Relaxed structures: WS2 on HfS2

In the stack, the two sheets are strained by up to about 3% to share a cell.

The stack (Hf3S14W4), relaxed in r2SCAN+rVV10:
21
Lattice="6.316 0 0 -3.158 5.4698 0 0 0 23.3813" pbc="T T F"
S 2.106 -0.001 7.007
S -1.052 1.823 7.007
S 2.106 3.647 7.007
Hf 0.001 0 8.438
Hf 3.158 1.823 8.437
Hf 0 3.647 8.438
S 4.209 0.001 9.869
S 1.055 1.823 9.867
S -2.105 3.646 9.871
S 3.467 1.992 13.246
S -1.268 4.73 13.247
S 1.89 4.726 13.249
S 0.307 1.994 13.252
W 0.31 0.17 14.818
W 3.469 0.17 14.818
W -1.27 2.906 14.818
W 1.889 2.904 14.818
S 0.309 1.993 16.388
S 3.467 1.993 16.387
S -1.27 4.728 16.387
S 1.889 4.728 16.387
